Relaxed surfaces of WMn4N5 (I-4)

Miller indices refer to the conventional cell with roughly a = 7.3 Å, c = 4.7 Å. A slab's termination, or an adsorbate's site, needn't be the most stable one. Unless it was free, the lattice is the bulk crystal's, which may come from another functional.

A (121) slab (32 Mn, 40 N and 8 W atoms), relaxed in r2SCAN with the first 40 atoms held:
80
Lattice="8.5951 0 0 3.746 10.6244 0 0 0 23.5092" pbc="T T F"
N 0.009 0.003 10.021
N 1.882 5.315 10.021
N 2.479 2.112 10.126
N 7.91 3.149 10.149
N 4.352 7.424 10.126
N 9.783 8.461 10.149
N 5.59 1.138 10.163
N 5.003 4.159 10.173
N 7.463 6.45 10.163
N 6.876 9.472 10.173
Mn 3.689 0.733 10.76
Mn 0.689 1.768 10.795
W 6.171 2.816 10.789
Mn 3.073 3.846 10.766
Mn 8.635 4.918 10.837
Mn 5.562 6.045 10.76
Mn 2.562 7.08 10.795
W 8.044 8.128 10.789
Mn 4.946 9.158 10.766
Mn 10.508 10.231 10.837
N 6.179 2.819 12.673
N 8.052 8.131 12.673
N 3.613 0.653 12.8
N 0.705 1.663 12.824
N 3.165 3.954 12.814
N 8.65 4.928 12.778
N 5.486 5.965 12.8
N 2.578 6.976 12.824
N 5.038 9.266 12.814
N 10.523 10.241 12.778
W 1.873 0.32 13.441
Mn 7.37 1.35 13.418
Mn 1.265 3.549 13.411
Mn 6.86 4.584 13.446
W 3.746 5.633 13.441
Mn 9.243 6.662 13.418
Mn 3.138 8.861 13.411
Mn 8.733 9.896 13.446
Mn 4.338 2.422 13.488
Mn 6.211 7.735 13.488
N 7.348 1.232 7.671
N 1.4 3.489 7.747
N 6.675 4.76 7.692
N 9.221 6.544 7.672
N 3.273 8.801 7.747
N 8.549 10.072 7.692
N 1.803 0.497 7.775
N 4.208 2.434 7.799
N 3.675 5.809 7.775
N 6.082 7.746 7.799
Mn 7.963 3.181 8.017
Mn 9.837 8.493 8.017
W 1.899 5.281 8.14
W 3.772 10.593 8.14
Mn 5.445 1.019 8.165
Mn 4.933 4.261 8.17
Mn 7.318 6.331 8.165
Mn 6.807 9.573 8.17
Mn 2.56 2.144 8.299
Mn 4.433 7.456 8.299
N 1.944 0.232 15.351
N 3.817 5.544 15.351
N 7.692 1.376 15.549
N 4.281 2.378 15.534
N 9.565 6.688 15.549
N 6.154 7.69 15.534
N 7.025 4.657 15.583
N 8.898 9.969 15.582
Mn 5.16 4.045 15.714
Mn 7.033 9.358 15.714
Mn 5.767 1.241 15.811
W 8.18 3.176 15.814
Mn 7.64 6.554 15.811
W 10.053 8.488 15.814
Mn 1.951 4.979 15.913
Mn 3.824 10.291 15.913
Mn 2.447 2.136 15.994
Mn 4.32 7.449 15.994
N 9.721 3.405 16.775
N 11.593 8.718 16.775

A (231) slab (48 Mn, 60 N and 12 W atoms), relaxed in r2SCAN with the first 44 atoms held:
120
Lattice="11.2655 0 0 -1.0083 11.6351 0 0 0 25.6819" pbc="T T F"
Mn 0.878 7.348 10.924
Mn 6.511 7.348 10.924
N 2.821 10.676 11.064
N 8.454 10.676 11.064
Mn 3.758 8.87 11.251
Mn 9.391 8.87 11.251
N 0.851 0.561 11.409
N 6.484 0.561 11.409
Mn 0.857 10.446 11.613
Mn 6.489 10.446 11.613
N 3.816 2.044 11.742
N 9.449 2.044 11.742
W 4.708 0.408 12.017
W 10.341 0.408 12.017
N 0.919 3.728 12.005
N 6.552 3.728 12.005
Mn 1.906 1.98 12.433
Mn 7.538 1.98 12.433
N 3.741 5.29 12.479
N 9.374 5.29 12.479
Mn 4.661 3.606 12.771
Mn 10.294 3.606 12.771
N 0.971 6.934 12.911
N 6.604 6.934 12.911
Mn 1.909 5.128 13.098
Mn 7.541 5.128 13.098
N 3.626 8.453 13.256
N 9.259 8.453 13.256
Mn 4.64 6.704 13.46
Mn 10.272 6.704 13.46
N 0.958 9.936 13.589
N 6.591 9.936 13.589
W 1.85 8.301 13.864
W 7.483 8.301 13.864
N 3.694 11.621 13.852
N 9.327 11.621 13.852
N 1.891 1.548 14.326
N 7.524 1.548 14.326
Mn 4.68 9.873 14.281
Mn 10.313 9.873 14.281
Mn 1.803 11.498 14.618
Mn 7.436 11.498 14.618
N 4.754 3.192 14.758
N 10.387 3.192 14.758
N 1.806 6.752 7.384
N 7.439 6.752 7.384
Mn 2.744 5.174 7.857
Mn 8.376 5.175 7.857
N 4.567 8.308 7.853
N 10.199 8.308 7.853
Mn -0.104 6.64 8.077
Mn 5.528 6.64 8.077
W 2.762 8.071 8.34
W 8.395 8.071 8.34
N 1.759 9.632 8.296
N 7.391 9.633 8.296
N 4.592 11.216 8.7
N 10.224 11.216 8.7
Mn -0.099 9.664 8.818
Mn 5.534 9.664 8.818
N 2.626 0.942 8.93
N 8.259 0.942 8.93
Mn 2.717 11.124 9.141
Mn 8.349 11.124 9.14
N 0.102 2.674 9.301
N 5.735 2.674 9.301
Mn 0.971 0.897 9.473
Mn 6.604 0.897 9.473
N 2.755 4.172 9.503
N 8.388 4.172 9.503
Mn 3.756 2.435 9.702
Mn 9.389 2.435 9.702
N 0.067 5.715 9.837
N 5.7 5.715 9.837
W 0.95 4.062 10.147
W 6.583 4.062 10.147
N 2.773 7.494 10.154
N 8.406 7.494 10.154
N -0.025 9.072 10.53
N 5.608 9.072 10.53
Mn 3.797 5.742 10.562
Mn 9.43 5.742 10.562
Mn 0.042 1.341 14.963
Mn 5.675 1.341 14.963
N 1.796 4.663 15.131
N 7.429 4.663 15.131
Mn 2.777 2.913 15.35
Mn 8.409 2.913 15.35
N 4.798 6.233 15.499
N 10.431 6.233 15.499
W 0.012 4.555 15.715
W 5.645 4.555 15.715
N 1.897 7.843 15.733
N 7.53 7.843 15.733
Mn 2.899 6.072 16.149
Mn 8.532 6.072 16.149
Mn -0.054 7.946 16.224
Mn 5.578 7.946 16.224
N 4.437 9.477 16.309
N 10.07 9.477 16.309
Mn 2.554 9.447 16.612
Mn 8.187 9.447 16.612
Mn 0.024 10.753 17.035
Mn 5.657 10.753 17.034
N -0.029 0.776 17.119
N 5.604 0.777 17.119
W 3.743 0.776 17.237
W 9.375 0.776 17.237
N 2.933 2.455 17.543
N 8.566 2.455 17.543
N -0.019 4.097 17.537
N 5.613 4.097 17.537
Mn 0.976 2.397 17.73
Mn 6.609 2.397 17.731
N 1.868 10.876 17.761
N 7.501 10.876 17.761
N 3.052 5.448 18.037
N 8.685 5.448 18.037
Mn 3.834 4.046 18.115
Mn 9.466 4.046 18.115

A (312) slab (56 Mn, 70 N and 14 W atoms), relaxed in r2SCAN with the first 60 atoms held:
140
Lattice="11.2655 0 0 -3.6996 13.2567 0 0 0 24.6314" pbc="T T F"
N -0.033 5.944 10.612
N 5.6 5.944 10.612
W 0 0 10.699
W 5.633 0 10.699
N 3.857 0.626 10.714
N 9.49 0.626 10.714
Mn 3.724 2.675 10.678
Mn 9.357 2.675 10.678
N 1.891 3.314 10.699
N 7.524 3.314 10.699
Mn 1.877 5.255 10.703
Mn 7.51 5.255 10.703
Mn 0.068 7.984 10.673
Mn 5.701 7.984 10.673
Mn -1.803 10.6 10.742
Mn 3.829 10.6 10.742
N 1.939 11.373 10.693
N 7.572 11.373 10.693
N -1.896 8.57 10.777
N 3.736 8.57 10.777
N 0.892 0.629 12.233
N 6.525 0.629 12.233
Mn 0.993 2.669 12.294
Mn 6.626 2.669 12.294
N 2.864 6.059 12.314
N 8.496 6.059 12.314
W 2.858 7.942 12.32
W 8.491 7.942 12.32
N 1.082 8.569 12.335
N 6.715 8.569 12.335
Mn 0.949 10.617 12.299
Mn 6.582 10.617 12.299
N -0.883 11.256 12.32
N 4.75 11.256 12.32
Mn -0.897 13.197 12.324
Mn 4.735 13.197 12.324
N 4.661 3.255 12.398
N 10.294 3.255 12.398
Mn -0.878 5.285 12.363
Mn 4.754 5.285 12.363
N 3.789 0.744 13.935
N 9.421 0.744 13.935
W 3.783 2.628 13.941
W 9.416 2.628 13.941
Mn 1.874 5.302 13.92
Mn 7.507 5.302 13.92
N 0.042 5.942 13.941
N 5.674 5.942 13.941
Mn 0.027 7.883 13.945
Mn 5.66 7.883 13.945
N -1.883 8.572 13.855
N 3.75 8.572 13.855
Mn -1.782 10.611 13.915
Mn 3.851 10.611 13.915
N 2.007 3.254 13.956
N 7.64 3.254 13.956
N 1.887 11.197 14.019
N 7.519 11.197 14.019
Mn -3.653 13.227 13.984
Mn 1.98 13.227 13.984
N 2.135 11.448 7.337
N 7.767 11.448 7.337
N -1.805 8.761 7.376
N 3.828 8.762 7.376
N 3.748 0.989 7.474
N 9.381 0.989 7.474
N 2.011 3.318 7.499
N 7.643 3.318 7.499
Mn 5.418 0.083 7.555
Mn 11.051 0.083 7.555
N 0.077 5.998 7.618
N 5.71 5.998 7.618
Mn 1.873 5.199 7.652
Mn 7.505 5.199 7.652
Mn -0.178 7.913 7.677
Mn 5.454 7.913 7.677
W -1.982 10.558 7.803
W 3.651 10.558 7.803
Mn 3.551 2.63 7.884
Mn 9.184 2.63 7.884
Mn 2.88 0.101 9.026
Mn 8.513 0.101 9.026
Mn 2.777 8.055 9.008
Mn 8.41 8.055 9.008
N 0.899 8.651 8.985
N 6.532 8.651 8.984
Mn 1.102 10.581 8.953
Mn 6.735 10.58 8.953
N -0.756 11.333 8.998
N 4.877 11.333 8.998
Mn 1.074 2.654 9.085
Mn 6.707 2.654 9.085
N -0.835 3.421 9.066
N 4.798 3.421 9.066
W -0.889 5.333 9.054
W 4.744 5.333 9.054
N 2.986 6.033 9.053
N 8.618 6.033 9.053
N 0.897 0.639 9.161
N 6.53 0.639 9.161
N 4.71 3.274 15.458
N 10.343 3.274 15.458
Mn -0.819 5.295 15.526
Mn 4.813 5.295 15.526
N 1.032 0.652 15.617
N 6.665 0.651 15.617
N 2.892 5.908 15.638
N 8.524 5.908 15.638
N 1.024 8.706 15.599
N 6.657 8.706 15.599
W 1.017 10.611 15.575
W 6.65 10.611 15.575
N -0.736 11.284 15.576
N 4.897 11.283 15.576
Mn 2.94 0.086 15.676
Mn 8.573 0.086 15.676
Mn 1 2.633 15.662
Mn 6.633 2.633 15.662
Mn 2.948 7.932 15.664
Mn 8.581 7.932 15.664
Mn -0.001 7.712 16.878
Mn 5.631 7.712 16.878
Mn 1.942 13.156 16.875
Mn 7.575 13.156 16.874
W 1.904 5.16 17.042
W 7.537 5.16 17.042
Mn -1.889 10.42 16.988
Mn 3.743 10.42 16.988
N 1.99 11.313 17.025
N 7.624 11.313 17.024
Mn 3.795 2.453 17.077
Mn 9.428 2.453 17.077
N -1.533 8.584 17.103
N 4.1 8.583 17.103
N 4.093 0.569 17.204
N 9.726 0.569 17.204
N 0.209 5.839 17.187
N 5.842 5.839 17.186
N 2.048 3.357 17.261
N 7.68 3.357 17.261

A (120) slab (32 Mn, 40 N and 8 W atoms), relaxed in r2SCAN with the first 40 atoms held:
80
Lattice="4.565 0 0 0 16.2844 0 0 0 26.3255" pbc="T T F"
N 1.091 9.762 10.627
Mn 2.298 1.611 10.673
Mn 2.267 4.933 10.703
N 1.141 6.514 10.72
Mn 2.267 8.095 10.737
N 1.192 13.121 10.712
W 2.282 14.656 10.72
N 1.192 16.191 10.729
N 1.091 3.265 10.813
Mn 2.298 11.416 10.767
N 3.474 1.722 12.34
W 0 3.257 12.349
Mn 0.015 6.496 12.301
Mn 4.55 9.818 12.331
N 3.424 11.399 12.349
N 3.373 14.647 12.255
Mn 0.015 0.017 12.396
N 3.474 4.792 12.357
N 3.373 8.151 12.442
Mn 4.55 12.98 12.366
N 1.091 3.248 13.884
Mn 2.298 11.382 13.93
N 1.141 0 13.977
Mn 2.267 1.581 13.994
Mn 2.298 4.903 14.024
N 1.192 6.607 13.968
W 2.282 8.142 13.977
N 1.192 9.677 13.986
Mn 2.267 14.703 13.96
N 1.091 13.036 14.07
N 3.373 8.134 15.512
Mn 4.55 3.304 15.588
N 3.424 4.885 15.605
Mn 4.55 6.466 15.623
N 3.474 11.492 15.597
W 0 13.027 15.605
N 3.474 14.563 15.614
Mn 0.015 16.267 15.558
N 3.373 1.637 15.699
Mn 0.015 9.788 15.653
N 1.215 6.399 7.299
N 1.304 3.2 7.378
N 1.295 13.154 7.412
N 1.361 16.24 7.478
Mn 2.17 8.047 7.606
N 1.163 9.79 7.603
Mn 2.143 11.52 7.63
Mn 2.154 1.563 7.704
Mn 2.169 14.661 7.681
W 2.062 4.841 7.766
Mn 0.028 0.069 8.989
N 3.442 1.691 9.017
Mn 0.076 3.256 9.019
N 3.441 4.875 9.043
Mn 0.035 13.008 8.98
Mn 0.141 6.47 9.057
N 3.567 8.164 9.068
W 0.031 9.751 9.068
N 3.502 11.309 9.059
N 3.38 14.668 9.152
N 1.097 13.017 17.174
N 1.219 0.09 17.267
W 2.313 1.648 17.257
N 1.285 3.235 17.257
Mn 2.424 4.929 17.269
N 1.159 6.524 17.282
Mn 2.358 8.144 17.307
N 1.159 9.709 17.309
Mn 2.31 11.332 17.335
Mn 2.318 14.675 17.345
W 4.345 6.558 18.56
Mn 4.436 9.839 18.624
Mn 4.447 13.024 18.642
N 3.446 1.61 18.722
Mn 4.452 3.354 18.718
Mn 4.424 16.165 18.696
N 3.64 11.444 18.848
N 3.59 8.2 18.946
N 3.576 14.533 18.915
N 3.497 5 19.028
